Relaxed structures from a DFT study of an adlayer of TiCp on Al-terminated Al3Ti(110)

They can include metastable forms and reference structures, such as a clean host or a free molecule. Learned potentials proposed many of the starting structures, and made any amorphous part.

A slab (Al66C30H30Ti24, net moment 3.8 μB), relaxed in rev-vdW-DF2 with the first 48 atoms held:
150
Lattice="10.842 0 0 -2.7105 12.9145 0 0 0 27.5" pbc="T T F"
Al 1.355 2.152 6
Al 4.066 2.152 6
Al 6.776 2.152 6
Al 9.487 2.152 6
Al -1.355 6.457 6
Al 1.355 6.457 6
Al 4.066 6.457 6
Al 6.776 6.457 6
Al -1.355 10.762 6
Al 1.355 10.762 6
Al 4.066 10.762 6
Al 6.776 10.762 6
Al 0 0 7.355
Ti 2.711 0 7.355
Al 5.421 0 7.355
Ti 8.132 0 7.355
Ti 0 4.305 7.355
Al 2.71 4.305 7.355
Ti 5.421 4.305 7.355
Al 8.132 4.305 7.355
Al 0 8.61 7.355
Ti 2.711 8.61 7.355
Al 5.421 8.61 7.355
Ti 8.131 8.61 7.355
Al 1.355 2.152 8.71
Al 4.066 2.152 8.71
Al 6.776 2.152 8.71
Al 9.487 2.152 8.71
Al -1.355 6.457 8.71
Al 1.355 6.457 8.71
Al 4.066 6.457 8.71
Al 6.776 6.457 8.71
Al -1.355 10.762 8.71
Al 1.355 10.762 8.71
Al 4.066 10.762 8.71
Al 6.776 10.762 8.71
Ti 0 0 10.066
Al 2.711 0 10.066
Ti 5.421 0 10.066
Al 8.132 0 10.066
Al 0 4.305 10.066
Ti 2.71 4.305 10.066
Al 5.421 4.305 10.066
Ti 8.132 4.305 10.066
Ti 0 8.61 10.066
Al 2.711 8.61 10.066
Ti 5.421 8.61 10.066
Al 8.131 8.61 10.066
Al 4.065 2.148 11.449
Al 6.78 2.165 11.395
Al 9.492 2.153 11.399
Al 9.482 6.443 11.44
Al 4.068 6.464 11.377
Al 6.775 6.457 11.379
Al 1.353 10.769 11.417
Al 4.063 10.755 11.387
Al 6.775 10.769 11.357
Al 1.345 2.128 11.473
Al 1.363 6.443 11.467
Al -1.362 10.78 11.45
Ti -0.006 4.322 12.747
Ti 8.125 8.613 12.742
Al 5.411 0.013 12.757
Ti 8.121 0.001 12.806
Al 2.711 4.242 12.788
Ti 5.417 4.333 12.77
Al 0.009 8.58 12.758
Ti 2.694 8.601 12.767
Ti 0.011 12.906 12.781
Al 5.385 8.625 12.94
Al 0.027 0.024 12.973
Al 8.126 4.33 12.973
Al 6.751 2.132 14.041
Al 3.971 6.405 14.01
Al 6.733 6.47 14.009
Al 4.001 10.796 14.03
Al 6.764 10.788 13.973
Al 9.49 2.168 14.059
Al 1.329 10.782 14.086
Al 4.073 2.114 14.197
Al 9.454 6.523 14.192
Al -1.358 10.716 14.173
Al 1.345 2.242 14.264
Al 1.307 6.43 14.251
Ti 5.693 0.009 15.472
Ti -0.111 8.641 15.464
Ti 7.88 8.685 15.484
Ti -0.181 4.348 15.608
Ti 2.738 4.312 15.572
H -2.654 12.661 15.921
H 7.636 4.136 16.016
H 4.912 8.307 15.976
H 5.582 5.496 16.214
H 2.82 8.816 16.22
H 5.798 10.832 16.209
H 0.008 12.616 16.259
H 5.176 2.923 16.604
C 8.522 4.197 16.649
C 5.771 8.626 16.563
C 6.281 9.955 16.624
H 1.357 11.017 16.619
H 5.759 12.805 16.584
C 4.73 5.077 16.74
C 1.865 8.856 16.738
C 0.587 0.071 16.816
C 4.515 3.708 16.938
C 1.072 10.018 16.916
C 1.999 0.017 17.012
H 9.093 2.063 16.961
Ti 1.308 2.279 17.007
H 8.698 6.394 16.995
C 4.77 12.896 17.025
H 7.128 2.204 17.06
C 9.303 3.111 17.108
C 6.769 1.196 17.21
C 9.092 5.398 17.155
H 1.435 6.729 17.225
C 3.653 5.803 17.311
H 3.565 6.884 17.339
C 1.143 7.767 17.273
C 6.599 7.81 17.375
C 3.924 11.828 17.431
C 7.416 9.957 17.476
H 4.163 10.77 17.457
H 6.467 6.753 17.58
C -0.125 9.66 17.585
C 5.495 0.874 17.738
C 3.27 3.554 17.654
C -0.424 3.651 17.826
C -0.079 8.257 17.796
H 7.989 10.835 17.753
C 2.767 4.878 17.904
C -0.588 5.069 17.869
C 7.606 8.634 17.934
H -0.893 10.352 17.908
C 2.708 12.39 17.882
C 0.007 0.559 18.019
H 4.753 1.592 18.053
H 9.79 0.681 18.226
C 2.273 0.471 18.324
H 3.014 2.695 18.297
H -0.816 7.656 18.31
H 1.891 11.836 18.329
H 0.054 5.753 18.408
H 1.926 5.118 18.545
H 0.192 3.107 18.572
H 8.345 8.316 18.659
H 3.244 0.533 18.802
C 1.051 0.831 18.943
H 0.93 1.188 19.964

A slab (Al66C30H30Ti24, net moment 4.1 μB), relaxed in rev-vdW-DF2 with the first 48 atoms held:
150
Lattice="10.842 0 0 -2.7105 12.9145 0 0 0 27.5" pbc="T T F"
Al 1.355 2.152 6
Al 4.066 2.152 6
Al 6.776 2.152 6
Al 9.487 2.152 6
Al -1.355 6.457 6
Al 1.355 6.457 6
Al 4.066 6.457 6
Al 6.776 6.457 6
Al -1.355 10.762 6
Al 1.355 10.762 6
Al 4.066 10.762 6
Al 6.776 10.762 6
Al 0 0 7.355
Ti 2.711 0 7.355
Al 5.421 0 7.355
Ti 8.132 0 7.355
Ti 0 4.305 7.355
Al 2.71 4.305 7.355
Ti 5.421 4.305 7.355
Al 8.132 4.305 7.355
Al 0 8.61 7.355
Ti 2.711 8.61 7.355
Al 5.421 8.61 7.355
Ti 8.131 8.61 7.355
Al 1.355 2.152 8.71
Al 4.066 2.152 8.71
Al 6.776 2.152 8.71
Al 9.487 2.152 8.71
Al -1.355 6.457 8.71
Al 1.355 6.457 8.71
Al 4.066 6.457 8.71
Al 6.776 6.457 8.71
Al -1.355 10.762 8.71
Al 1.355 10.762 8.71
Al 4.066 10.762 8.71
Al 6.776 10.762 8.71
Ti 0 0 10.066
Al 2.711 0 10.066
Ti 5.421 0 10.066
Al 8.132 0 10.066
Al 0 4.305 10.066
Ti 2.71 4.305 10.066
Al 5.421 4.305 10.066
Ti 8.132 4.305 10.066
Ti 0 8.61 10.066
Al 2.711 8.61 10.066
Ti 5.421 8.61 10.066
Al 8.131 8.61 10.066
Al 4.064 2.145 11.405
Al 6.779 2.161 11.394
Al 9.488 2.153 11.435
Al 9.475 6.438 11.448
Al 4.066 6.467 11.389
Al 6.772 6.456 11.379
Al -1.356 10.77 11.437
Al 1.356 10.78 11.37
Al 4.066 10.763 11.378
Al 6.776 10.772 11.406
Al 1.347 2.139 11.451
Al 1.356 6.444 11.475
Ti 8.129 0.003 12.75
Al -0.005 8.556 12.746
Ti 8.112 8.611 12.741
Ti -0.01 12.91 12.742
Ti -0.017 4.309 12.753
Al 2.689 4.288 12.78
Ti 5.406 4.322 12.79
Ti 2.691 8.619 12.78
Al 0.027 0.002 12.922
Al 5.393 8.624 12.938
Al 5.391 0.028 13.004
Al 8.136 4.333 12.958
Al 6.718 2.227 14.049
Al 3.978 6.407 14.031
Al 6.731 6.46 14.017
Al 1.258 10.724 13.985
Al 3.984 10.748 14.014
Al 3.998 2.192 14.08
Al 6.716 10.843 14.083
Al 9.461 2.098 14.158
Al 1.332 2.204 14.208
Al -1.36 6.529 14.212
Al -1.403 10.719 14.157
Al 1.322 6.421 14.288
Ti 7.633 0.056 15.448
Ti -0.061 8.729 15.461
Ti 7.914 8.656 15.474
Ti -0.103 4.256 15.595
Ti 2.736 4.269 15.599
H -0.122 12.517 15.896
H 7.749 4.437 16.038
H 4.989 8.037 15.961
H 5.689 4.349 16.138
H 2.901 9.054 16.111
H 8.047 12.504 16.13
H 4.86 0.191 16.263
H 5.699 10.524 16.441
C 5.846 8.321 16.568
C 8.632 4.377 16.673
C 1.967 9.043 16.666
H 1.345 11.197 16.744
C 5.784 0.133 16.838
C 4.796 4.36 16.755
C 6.249 9.659 16.781
C -0.672 12.834 16.78
Ti 1.365 2.145 16.94
H 8.949 2.195 16.857
C 1.128 10.157 16.943
C -2.089 12.827 16.898
H 9.139 6.519 17.008
H 4.364 6.555 17.022
H 1.694 6.877 17.043
C 9.269 3.196 17.088
H 3.419 10.837 17.095
H 4.42 2.195 17.175
H 6.366 2.295 17.158
C 4.114 3.226 17.247
C 4.072 5.523 17.16
C 9.379 5.479 17.177
C 6.761 7.471 17.245
C 1.334 7.888 17.166
C 3.76 11.855 17.209
C 6.576 1.238 17.259
H 6.715 6.388 17.315
C -0.019 9.689 17.633
C 7.417 9.653 17.587
C -0.384 3.556 17.796
C 0.114 8.283 17.774
C 7.714 0.719 17.915
C 2.938 3.682 17.912
C -0.345 4.986 17.868
C 2.939 5.104 17.879
C 7.721 8.3 17.877
H 7.951 10.531 17.938
C 4.956 12.23 17.868
C 2.583 0.417 17.991
H -0.813 10.316 18.021
C 0.297 0.404 18.186
H 3.639 0.519 18.23
H -0.548 7.624 18.318
H 5.673 11.554 18.323
H 0.381 5.573 18.415
H 2.262 5.747 18.425
H 8.441 1.315 18.451
H 0.147 2.897 18.507
H 8.507 7.957 18.537
H 10.142 0.51 18.597
H 2.353 3.086 18.631
C 1.504 0.732 18.863
H 1.589 1.094 19.887
